Relaxed structures from a DFT study of these cases:
- Sn on In's site with added H near the interface of amorphous Al2O3 on amorphous In3GaZn2O8
- Sn on In's site near the interface of amorphous Al2O3 on amorphous In3GaZn2O8

They can include metastable forms and reference structures, such as a clean host or a free molecule. Learned potentials proposed many of the starting structures, and made any amorphous part.

A periodic cell (Al52Ga10HIn29O158SnZn20, charge +1, net moment 1 μB), relaxed in r2SCAN:
271
Lattice="11 0 0 0 11 0 0 0 26.1985" pbc="T T T"
O 7.542 9.483 0.244
O 0.346 10.077 0.196
In 8.24 3.523 0.412
In 2.559 3.76 0.639
O 5.549 7.164 0.621
Zn 6.947 0.252 0.811
Zn 3.605 0.356 0.772
O 9.229 5.193 1.002
Ga 5.735 5.275 1.049
In 3.473 7.461 1.095
In 9.4 9.123 1.086
O 5.98 3.196 1.157
O 1.323 7.738 1.156
O 3.859 5.226 1.417
In 0.098 6.031 1.422
Zn 0.058 2.44 1.618
O 9.192 2.25 1.717
O 3.28 9.686 1.724
O 3.303 2.056 1.904
Zn 1.344 9.727 1.947
O 1.041 4 2.271
O 5.862 0.126 2.429
O 9.445 7.502 2.41
O 0.87 0.803 2.555
O 8.862 10.543 2.568
Zn 8.462 5.742 2.708
In 5.332 2.135 2.808
O 6.529 5.633 2.76
O 3.963 7.275 3.156
Zn 4.136 5.208 3.414
Ga 10.333 0.118 3.509
Ga 2.349 1.549 3.451
Zn 8.89 2.756 3.537
In 4.314 9.483 3.541
O 0.579 6.527 3.621
O 0.242 9.454 3.613
O 7.175 1.998 3.935
O 9.453 4.535 4.02
Ga 10.201 7.751 4.113
In 7.283 10.722 4.137
O 4.71 3.545 4.232
O 6.168 8.95 4.225
O 3.594 0.413 4.255
In 0.655 4.456 4.329
Zn 2.331 7.14 4.268
O 10.063 1.53 4.616
In 6.416 6.906 4.564
O 2.659 5.312 4.828
O 1.788 2.591 4.866
O 8.545 7.148 5.017
O 2.979 8.742 5.184
Zn 1.2 9.492 5.333
In 6.362 2.897 5.637
O 8.867 10.19 5.562
O 6.859 5.008 5.699
O 10.861 8.12 5.894
Zn 4.34 0.531 6.029
O 6.389 0.534 5.99
In 3.209 3.862 6.117
In 8.966 5.05 6.058
O 0.105 4.835 6.348
O 5.187 6.961 6.286
In 9.153 1.065 6.473
Zn 1.216 1.562 6.466
O 4.574 2.384 6.645
O 8.192 2.993 6.781
In 8.884 8.448 6.824
O 1.333 10.646 6.816
Zn 0.407 6.588 7.059
In 3.89 8.301 7.082
Zn 5.876 5.501 7.324
O 10.694 1.76 7.589
O 4.332 10.354 7.626
O 2.15 2.854 7.676
O 9.376 6.492 7.662
O 1.794 7.805 7.852
O 7.178 8.824 7.984
In 6.441 10.831 8.008
O 4.214 4.713 8.114
Ga 0.929 9.515 8.176
O 8.35 0.615 8.415
In 4.005 2.597 8.712
O 10.181 9.233 8.81
In 7.81 2.819 8.874
O 5.948 1.746 8.981
In 0.412 3.053 8.973
O 6.874 4.882 8.96
O 4.364 8.064 9.203
Zn 8.697 5.658 9.26
O 9.545 3.922 9.687
Zn 2.342 7.553 9.763
In 6.549 8.149 9.833
O 1.794 9.758 9.805
In 3.913 10.162 9.808
In 4.908 5.24 10.05
O 3.265 1.173 10.078
In 9.304 0.125 10.184
O 1.86 3.669 10.344
Ga 10.188 8.1 10.333
O 6.023 10.16 10.344
O 10.829 1.494 10.491
O 8.533 7.235 10.464
O 0.586 6.955 10.566
Zn 1.454 0.496 10.673
O 8.019 1.782 10.899
O 4.7 3.326 10.859
Zn 6.046 1.807 10.976
O 3.246 6.311 11.004
O 6.024 6.583 11.24
Ga 3.017 2.699 11.557
In 1.485 5.291 11.627
O 9.914 9.53 11.574
In 9.455 3.035 11.774
O 3.656 9.474 11.946
Zn 7.86 6.388 12.157
In 4.429 7.46 12.345
O 2.097 1.266 12.375
Zn 5.494 10.341 12.377
O 10.879 4.356 12.557
O 7.97 4.502 12.56
O 5.362 1.195 12.684
O 2.841 4.088 12.813
O 6.098 8.628 12.95
H 5.428 3.859 13.009
O 10 1.523 13.341
Ga 9.923 8.927 13.327
Ga 0.82 1.386 13.647
O 8.535 7.655 13.593
In 2.402 9.439 13.61
O 0.572 8.201 13.751
O 5.564 3.786 13.971
O 3.28 7.512 14.016
Ga 5.954 1.836 14.262
Al 0.078 4.233 14.285
Al 7.707 4.192 14.264
Zn 3.566 4.434 14.465
O 7.659 2.448 14.616
Sn 7.098 8.71 14.645
O 1.196 10.846 14.575
O 0.923 2.796 14.803
O 1.215 5.45 14.801
O 9.355 9.911 14.83
O 6.48 10.617 14.795
O 9.461 4.549 14.965
Al 0.773 7.11 15.134
In 9.147 1.091 15.261
O 7.233 5.607 15.326
O 3.118 9.455 15.662
O 4.008 5.817 15.847
O 10.154 7.262 15.922
Al 3.621 7.692 15.853
O 5.65 7.727 15.85
O 5.242 1.608 15.989
Al 8.928 5.956 15.955
O 2.954 3.567 16.279
Al 1.826 10.509 16.268
Al 5.723 5.857 16.353
O 1.931 7.13 16.437
Al 9.735 8.984 16.356
Al 6.181 0.143 16.461
Al 1.184 2.619 16.595
Al 2.164 5.267 16.574
O 7.991 8.514 16.569
O 10.348 2.048 16.751
O 7.894 0.389 16.889
O 2.064 1.129 16.867
O 0.269 9.726 16.939
Al 4.463 2.902 16.991
O 0.536 4.289 17.109
O 5.694 4.191 17.168
O 5.476 9.851 17.4
Al 9.748 3.568 17.476
O 8.84 5.143 17.511
Al 6.455 8.265 17.514
O 7.996 2.888 17.873
O 6.582 6.426 17.918
O 3.958 7.768 17.862
Al 7.214 4.46 18.101
O 2.572 10.24 18.198
Al 7.92 1.248 18.429
O 2.488 5.32 18.351
Al 4.078 9.424 18.377
O 4.16 2.057 18.479
Al 2.506 1.119 18.733
Al 0.82 9.627 18.684
O 1.391 2.575 18.764
Al 2.698 6.973 18.859
O 6.423 0.619 19.142
Al 1.092 4.396 19.07
O 10.149 3.492 19.247
O 1.32 8.014 19.17
O 6.8 8.556 19.244
O 10.126 9.109 19.259
O 9.319 0.899 19.434
O 0.005 5.765 19.446
O 0.79 0.225 19.558
Al 10.868 1.863 19.573
Al 7.183 6.818 19.692
O 7.453 4.79 19.848
Al 10.647 7.451 19.909
Al 5.042 1.575 19.987
Al 9.402 5.062 19.979
O 8.896 6.835 20.017
O 4.503 9.392 20.147
Al 6.346 10.003 20.314
Al 9.457 10.349 20.291
O 3.321 0.894 20.41
O 3.407 6.795 20.484
O 1.829 4.314 20.86
O 5.898 6.422 20.866
O 5.897 2.861 20.963
O 7.941 10.224 21.079
O 0.44 1.92 21.286
Al 6.09 4.667 21.326
Al 4.782 7.784 21.28
O 5.544 0.397 21.383
Al 0.94 0.206 21.496
O 2.054 9.833 21.546
Al 3.766 10.501 21.501
Al 2.913 5.525 21.594
O 0.1 7.458 21.628
O 9.795 4.673 21.652
O 10.397 10.412 21.751
O 6.128 8.814 21.955
Al 1.366 3.126 22.087
O 4.329 4.605 22.183
Al 6.481 1.7 22.317
Al 1.663 8.171 22.385
Al 0.073 5.783 22.539
O 3.593 8.269 22.572
O 8.146 2.299 22.688
Al 7.513 9.586 22.672
O 7.148 4.872 22.825
O 1.857 6.317 22.764
O 2.753 2.442 23
Al 8.775 4.094 22.979
O 0.619 4.072 23.325
O 3.955 10.927 23.302
O 1.01 0.437 23.435
Al 10.408 9.996 23.449
Al 4.12 3.445 23.516
O 8.935 8.906 23.483
O 6.986 0.096 23.565
O 5.562 2.424 23.684
O 9.802 5.899 23.801
Al 2.639 0.895 23.89
O 0.711 8.812 23.86
O 4.955 6.417 24.085
Al 6.512 5.765 24.242
Al 4.104 7.894 24.206
Al 8.534 1.528 24.269
Al 9.205 7.387 24.44
Al 5.381 10.796 24.362
O 9.813 0.333 24.567
O 9.315 3.364 24.596
O 7.508 7.118 24.847
O 5.349 9.088 24.809
Al 0.043 3.873 24.96
O 3.984 3.408 25.297
O 2.779 8.044 25.339
Al 0.515 0.621 25.362
O 2.332 0.651 25.564
Al 5.663 2.599 25.593
O 6.566 4.601 25.574
Al 0.988 8.414 25.626
O 7.441 1.792 25.656
O 5.166 0.774 25.827
O 10.228 7.787 25.811
Al 6.514 8.219 25.836
O 0.428 2.348 25.852
O 1.001 4.97 25.961

A periodic cell (Al52Ga10HIn29O158SnZn20, charge +2), relaxed in r2SCAN:
271
Lattice="11 0 0 0 11 0 0 0 26.1985" pbc="T T T"
O 0.318 10.065 0.215
O 7.53 9.476 0.252
In 8.229 3.524 0.41
O 5.524 7.16 0.606
In 2.555 3.746 0.653
Zn 6.911 0.24 0.788
Zn 3.579 0.338 0.764
O 9.22 5.182 1.018
Ga 5.726 5.279 1.045
In 3.456 7.456 1.103
In 9.389 9.103 1.075
O 5.98 3.203 1.153
O 1.307 7.734 1.16
O 3.851 5.217 1.433
In 0.089 6.024 1.418
Zn 0.05 2.417 1.629
O 9.182 2.233 1.707
O 3.27 9.674 1.74
O 3.298 2.027 1.926
Zn 1.332 9.706 1.964
O 1.043 3.972 2.283
O 5.858 0.106 2.436
O 9.468 7.49 2.412
O 0.871 0.784 2.572
O 8.875 10.5 2.593
Zn 8.467 5.73 2.726
In 5.34 2.12 2.788
O 6.529 5.638 2.757
O 3.946 7.267 3.175
Zn 4.12 5.178 3.424
Ga 10.344 0.085 3.523
Ga 2.348 1.524 3.484
Zn 8.884 2.727 3.528
O 0.588 6.505 3.631
In 4.293 9.455 3.563
O 0.274 9.437 3.674
O 7.171 1.967 3.937
O 9.454 4.501 4.027
Ga 10.227 7.739 4.115
In 7.284 10.697 4.132
O 4.706 3.511 4.228
O 6.154 8.933 4.249
O 3.552 0.353 4.303
In 0.656 4.432 4.333
Zn 2.325 7.117 4.298
O 10.056 1.504 4.615
In 6.414 6.885 4.557
O 1.781 2.555 4.913
O 2.665 5.281 4.851
O 8.556 7.121 5.003
O 2.953 8.705 5.252
Zn 1.193 9.492 5.431
In 6.336 2.874 5.62
O 8.863 10.166 5.579
O 6.871 4.984 5.682
O 10.86 8.089 5.931
Zn 4.363 0.468 6.048
O 6.396 0.5 6.004
In 8.973 5.005 6.065
In 3.179 3.834 6.16
O 0.111 4.841 6.34
O 5.194 6.912 6.283
In 9.169 1.05 6.471
Zn 1.193 1.562 6.548
O 4.551 2.339 6.638
O 8.146 2.96 6.769
In 8.883 8.39 6.787
O 1.2 10.633 6.949
Zn 0.401 6.564 7.096
In 3.893 8.214 7.115
Zn 5.9 5.457 7.316
O 10.625 1.981 7.537
O 4.382 10.25 7.626
O 9.355 6.449 7.686
O 2.15 2.829 7.766
O 1.789 7.749 7.936
O 7.225 8.751 7.975
In 6.491 10.764 8.004
O 4.218 4.678 8.088
Ga 0.937 9.453 8.308
O 8.395 0.568 8.407
In 4.034 2.524 8.707
In 7.81 2.783 8.844
O 5.984 1.701 8.98
O 6.872 4.869 8.962
O 10.212 9.204 9.007
In 0.416 3.034 9.08
O 4.447 7.927 9.22
Zn 8.69 5.668 9.312
O 9.486 3.897 9.749
In 6.654 8.049 9.822
In 4.014 10.042 9.815
Zn 2.305 7.497 9.865
O 1.887 9.626 9.913
O 3.36 1.015 9.973
In 4.824 5.254 10.019
In 9.379 0.066 10.157
O 6.14 10.059 10.283
O 10.945 1.361 10.404
O 1.789 3.814 10.45
Zn 1.611 0.488 10.637
O 8.572 7.205 10.612
Ga 10.208 8.129 10.6
O 0.547 6.908 10.689
O 4.614 3.301 10.773
O 7.994 1.676 10.882
Zn 5.964 1.759 10.964
O 3.239 6.325 11.131
O 6.072 6.481 11.191
Ga 2.995 2.889 11.621
O 9.939 9.633 11.711
In 9.188 3.059 11.758
In 1.397 5.35 11.865
O 3.9 9.432 11.982
O 2.212 1.361 12.332
Zn 7.845 6.426 12.344
In 4.619 7.434 12.315
Zn 5.828 10.22 12.35
O 5.433 1.03 12.648
O 10.942 3.435 12.643
O 7.986 4.508 12.698
O 6.555 8.507 12.823
O 2.808 4.171 12.952
O 10.128 0.884 13.437
Ga 0.849 1.659 13.492
Ga 10.587 10.007 13.466
In 2.669 9.496 13.64
O 0.738 8.499 13.71
O 0.48 5.742 13.765
O 5.578 3.6 14.146
O 8.473 7.025 14.131
O 3.803 7.671 14.146
Ga 5.922 1.757 14.226
Al 7.343 4.025 14.276
Al 10.934 4.159 14.256
O 7.73 2.268 14.418
O 1.282 10.927 14.431
Zn 3.833 4.295 14.489
Sn 7.503 8.707 14.596
Al 0.524 7.123 14.809
O 6.492 10.434 14.781
O 0.968 2.866 14.855
O 9.369 9.776 14.896
H 5.196 7.809 15.016
O 9.498 4.351 15.241
In 9.158 1.088 15.371
O 7.129 5.303 15.49
O 5.897 7.643 15.712
O 2.951 9.35 15.744
Al 8.831 5.99 15.757
Al 3.336 7.584 15.933
O 5.276 1.48 15.996
O 4.027 5.819 15.952
O 1.786 6.727 15.964
O 10.2 7.234 15.978
Al 1.753 10.544 16.204
O 3.052 3.515 16.293
Al 6.198 0.018 16.427
Al 5.71 5.761 16.462
Al 9.802 8.889 16.48
Al 1.219 2.609 16.629
Al 2.32 5.145 16.691
O 8.071 8.537 16.668
O 2.088 1.108 16.838
O 10.401 2.054 16.773
O 7.88 0.348 16.892
O 0.282 9.771 16.929
Al 4.538 2.799 17.009
O 0.649 4.337 16.99
Al 9.766 3.715 17.227
O 5.645 4.147 17.357
O 5.459 9.725 17.363
O 8.816 5.262 17.494
Al 6.571 8.282 17.545
O 8.036 2.889 17.734
O 3.718 7.743 17.784
O 6.495 6.495 17.934
Al 7.273 4.434 18.07
O 2.584 10.257 18.249
Al 7.894 1.282 18.395
O 2.493 5.329 18.426
Al 4.048 9.373 18.36
O 4.149 1.976 18.482
Al 2.504 1.1 18.743
O 1.41 2.597 18.698
Al 0.837 9.664 18.683
Al 2.646 6.96 18.984
O 6.409 0.612 19.115
O 10.185 3.559 19.095
Al 1.052 4.399 19.085
O 1.282 8.025 19.131
O 10.108 9.143 19.207
O 6.826 8.565 19.276
O 9.288 0.941 19.408
O 0.018 5.805 19.434
O 0.768 0.268 19.507
Al 10.835 1.906 19.478
Al 7.17 6.805 19.702
O 7.458 4.787 19.818
Al 9.402 5.078 19.904
Al 10.611 7.479 19.895
Al 5.024 1.552 20
O 8.885 6.849 20.012
O 4.496 9.354 20.126
Al 6.338 10.002 20.316
Al 9.431 10.384 20.258
O 3.278 0.899 20.452
O 3.395 6.802 20.551
O 1.801 4.327 20.872
O 5.884 6.406 20.868
O 5.894 2.844 20.961
O 7.931 10.256 21.077
O 0.409 1.953 21.214
Al 6.084 4.647 21.319
Al 4.795 7.776 21.326
Al 0.929 0.24 21.441
O 5.525 0.377 21.369
O 2.012 9.828 21.5
Al 3.735 10.47 21.499
O 9.795 4.664 21.589
Al 2.897 5.51 21.642
O 0.093 7.477 21.607
O 10.39 10.431 21.706
O 6.134 8.812 21.961
Al 1.322 3.124 22.08
O 4.317 4.585 22.193
Al 6.484 1.684 22.32
Al 1.641 8.188 22.381
Al 0.049 5.791 22.498
O 3.578 8.326 22.576
O 8.141 2.314 22.69
Al 7.513 9.604 22.668
O 7.138 4.872 22.813
O 1.83 6.333 22.778
O 2.71 2.451 23.009
Al 8.789 4.135 22.962
O 0.58 4.078 23.317
O 3.931 10.935 23.292
O 0.98 0.453 23.39
Al 10.414 10.031 23.411
Al 4.1 3.42 23.517
O 8.94 8.93 23.469
O 6.96 0.103 23.552
O 5.541 2.403 23.683
O 9.741 5.906 23.731
Al 2.604 0.889 23.871
O 0.704 8.838 23.856
O 4.953 6.459 24.026
Al 6.497 5.775 24.221
Al 4.085 7.923 24.209
Al 8.548 1.567 24.27
Al 9.189 7.399 24.41
Al 5.357 10.814 24.352
O 9.807 0.345 24.561
O 9.313 3.377 24.599
O 7.494 7.131 24.834
O 5.326 9.109 24.823
Al 0.047 3.851 24.964
O 3.971 3.399 25.302
O 2.761 8.036 25.345
Al 0.492 0.606 25.374
O 2.308 0.608 25.545
O 7.43 1.798 25.646
Al 5.656 2.602 25.586
O 6.542 4.614 25.564
Al 0.971 8.411 25.619
O 5.152 0.776 25.837
O 10.22 7.763 25.789
Al 6.496 8.223 25.828
O 0.43 2.333 25.861
O 0.994 4.953 25.969

A periodic cell (Al52Ga10HIn29O158SnZn20, charge +2), relaxed in r2SCAN:
271
Lattice="11 0 0 0 11 0 0 0 26.1985" pbc="T T T"
O 0.334 10.062 0.211
O 7.54 9.476 0.257
In 8.231 3.525 0.419
In 2.553 3.743 0.649
O 5.527 7.149 0.6
Zn 6.947 0.246 0.817
Zn 3.61 0.338 0.788
O 9.223 5.19 1.004
Ga 5.723 5.268 1.049
In 3.464 7.45 1.109
In 9.399 9.112 1.085
O 5.985 3.204 1.162
O 1.32 7.731 1.169
O 3.849 5.213 1.428
In 0.09 6.028 1.428
Zn 0.048 2.429 1.632
O 9.182 2.239 1.716
O 3.276 9.669 1.741
O 3.298 2.04 1.92
Zn 1.341 9.72 1.957
O 1.037 3.982 2.281
O 5.847 0.118 2.433
O 9.443 7.496 2.412
O 0.863 0.792 2.559
O 8.851 10.53 2.571
Zn 8.453 5.74 2.707
In 5.332 2.129 2.798
O 6.522 5.636 2.757
O 3.955 7.255 3.173
Zn 4.114 5.181 3.421
Ga 10.323 0.108 3.503
Ga 2.336 1.54 3.467
Zn 8.871 2.745 3.532
O 0.567 6.512 3.627
O 0.236 9.446 3.627
In 4.292 9.461 3.564
O 7.166 1.979 3.939
O 9.436 4.521 4.013
Ga 10.197 7.743 4.115
In 7.263 10.707 4.132
O 4.695 3.52 4.228
O 6.154 8.932 4.227
O 3.537 0.367 4.278
In 0.639 4.436 4.327
Zn 2.315 7.12 4.272
O 10.058 1.522 4.608
In 6.399 6.89 4.561
O 2.646 5.293 4.838
O 1.768 2.573 4.888
O 8.534 7.134 5.014
O 2.954 8.709 5.211
Zn 1.191 9.496 5.344
In 6.321 2.874 5.629
O 8.842 10.181 5.561
O 6.84 4.989 5.689
O 10.85 8.111 5.902
Zn 4.295 0.506 6.04
O 6.334 0.509 5.971
In 8.944 5.029 6.047
In 3.161 3.859 6.154
O 0.081 4.824 6.332
O 5.183 6.941 6.29
In 9.153 1.062 6.455
Zn 1.182 1.567 6.505
O 4.528 2.368 6.643
O 8.152 2.965 6.759
In 8.871 8.428 6.808
O 1.304 10.639 6.843
Zn 0.386 6.565 7.048
In 3.868 8.247 7.096
Zn 5.85 5.463 7.317
O 10.652 1.792 7.609
O 4.313 10.294 7.619
O 2.109 2.851 7.712
O 9.354 6.466 7.661
O 1.778 7.756 7.872
O 7.17 8.794 7.968
In 6.413 10.792 7.976
O 4.171 4.714 8.099
Ga 0.943 9.477 8.185
O 8.322 0.567 8.362
In 3.972 2.563 8.712
In 7.764 2.773 8.844
O 10.177 9.203 8.779
O 6.824 4.841 8.947
O 5.925 1.699 8.953
In 0.388 3.026 9.062
Zn 8.658 5.59 9.234
O 4.361 8.005 9.217
O 9.456 3.844 9.677
Zn 2.28 7.499 9.802
In 6.544 8.112 9.807
O 1.799 9.668 9.829
In 3.921 10.109 9.811
O 3.251 1.088 10.015
In 9.329 0.076 10.076
In 4.827 5.22 10.052
Ga 10.157 8.048 10.286
O 6.024 10.115 10.324
O 1.859 3.725 10.369
O 8.501 7.204 10.407
O 10.842 1.397 10.459
O 0.523 6.901 10.602
Zn 1.484 0.455 10.66
O 4.633 3.275 10.756
O 7.959 1.648 10.861
Zn 5.973 1.765 10.955
O 3.2 6.319 11.077
O 6.015 6.543 11.181
O 9.907 9.524 11.476
Ga 2.995 2.749 11.578
In 9.278 2.897 11.802
In 1.415 5.288 11.793
O 3.719 9.481 11.985
Zn 7.876 6.362 12.113
O 2.127 1.267 12.342
In 4.483 7.477 12.29
O 10.884 3.926 12.399
Zn 5.596 10.332 12.414
O 7.975 4.513 12.582
O 5.337 1.183 12.685
O 2.88 4.091 12.858
O 6.247 8.583 12.865
Ga 10.036 8.999 13.224
O 10.017 1.364 13.336
O 8.707 7.648 13.464
Ga 0.838 1.435 13.597
In 2.53 9.531 13.678
O 0.685 8.396 13.759
O 0.845 5.683 13.93
Al 10.975 4.189 14.114
O 3.621 7.632 14.133
Ga 5.883 1.982 14.217
Al 7.498 4.166 14.242
O 5.649 3.842 14.252
Zn 3.816 4.413 14.411
O 7.682 2.386 14.476
Sn 7.354 8.755 14.52
O 1.309 10.955 14.601
O 0.964 2.877 14.733
O 6.482 10.521 14.725
O 9.361 9.866 14.77
Al 0.645 7.053 14.91
H 5.102 7.799 14.909
O 9.479 4.442 15.012
In 9.14 1.105 15.236
O 7.291 5.618 15.342
O 5.818 7.698 15.609
O 10.128 7.237 15.844
O 2.967 9.357 15.781
Al 8.968 5.87 15.936
O 5.259 1.542 15.966
O 4.051 5.848 15.969
Al 3.355 7.606 15.979
O 1.784 6.793 16.201
O 3.045 3.541 16.261
Al 9.786 8.96 16.321
Al 1.784 10.553 16.309
Al 6.191 0.076 16.367
Al 5.79 5.811 16.366
Al 1.213 2.624 16.488
O 8.051 8.555 16.54
O 10.408 2.038 16.694
Al 2.335 5.144 16.737
O 7.89 0.347 16.84
O 2.075 1.164 16.904
Al 4.546 2.852 16.978
O 0.646 4.288 17.034
O 0.257 9.739 16.958
O 5.748 4.176 17.232
O 5.479 9.767 17.337
Al 9.803 3.553 17.416
O 8.857 5.117 17.524
Al 6.605 8.341 17.538
O 8.06 2.817 17.822
O 3.781 7.756 17.827
O 6.555 6.545 17.866
Al 7.279 4.347 18.115
O 2.577 10.268 18.231
Al 7.929 1.184 18.396
Al 4.068 9.404 18.357
O 4.196 2.049 18.48
O 2.534 5.303 18.473
Al 0.821 9.64 18.718
Al 2.528 1.147 18.76
O 1.423 2.59 18.853
Al 2.687 6.957 18.995
O 6.432 0.579 19.13
O 10.18 3.494 19.203
Al 1.107 4.372 19.154
O 1.309 8.005 19.151
O 6.878 8.588 19.263
O 10.135 9.109 19.29
O 9.327 0.886 19.419
O 0.024 5.761 19.435
O 0.786 0.231 19.582
Al 10.877 1.861 19.588
Al 7.187 6.813 19.672
O 7.46 4.783 19.821
Al 10.643 7.446 19.915
Al 5.062 1.555 19.992
Al 9.419 5.054 19.961
O 8.902 6.819 19.999
O 4.522 9.359 20.127
Al 6.362 10.002 20.335
Al 9.46 10.353 20.312
O 3.342 0.888 20.422
O 3.406 6.799 20.578
O 5.9 6.411 20.841
O 1.807 4.34 20.936
O 5.92 2.848 20.962
O 7.95 10.252 21.109
O 0.414 1.92 21.314
Al 6.091 4.655 21.331
Al 4.809 7.775 21.333
O 5.556 0.382 21.386
Al 0.934 0.208 21.517
O 2.046 9.83 21.538
Al 3.767 10.479 21.507
O 9.81 4.658 21.635
O 0.127 7.436 21.624
Al 2.918 5.519 21.685
O 10.399 10.406 21.771
O 6.153 8.806 21.961
Al 1.343 3.115 22.128
O 4.339 4.579 22.202
Al 6.5 1.688 22.326
Al 1.667 8.179 22.409
Al 0.083 5.776 22.549
O 3.602 8.324 22.589
O 8.156 2.308 22.703
Al 7.523 9.594 22.694
O 7.153 4.876 22.817
O 1.863 6.335 22.834
O 2.738 2.432 23.022
Al 8.792 4.119 22.99
O 3.96 10.934 23.306
O 1.009 0.429 23.448
O 0.608 4.077 23.355
Al 4.122 3.412 23.527
O 8.94 8.906 23.502
Al 10.409 10.001 23.47
O 6.988 0.099 23.576
O 5.564 2.402 23.69
O 9.769 5.891 23.774
Al 2.637 0.88 23.907
O 0.71 8.813 23.873
O 4.967 6.454 24.014
Al 6.505 5.768 24.233
Al 4.105 7.918 24.221
Al 8.545 1.543 24.284
Al 9.199 7.377 24.446
Al 5.383 10.81 24.372
O 9.815 0.337 24.587
O 9.318 3.367 24.615
O 5.351 9.102 24.825
O 7.503 7.113 24.858
Al 0.043 3.861 24.99
O 3.982 3.397 25.306
Al 0.516 0.61 25.385
O 2.779 8.04 25.352
O 2.332 0.623 25.581
Al 5.667 2.6 25.598
O 6.543 4.598 25.563
Al 0.987 8.401 25.636
O 7.439 1.793 25.663
O 5.166 0.777 25.845
O 10.231 7.762 25.814
Al 6.51 8.217 25.843
O 0.445 2.34 25.871
O 0.998 4.965 25.98
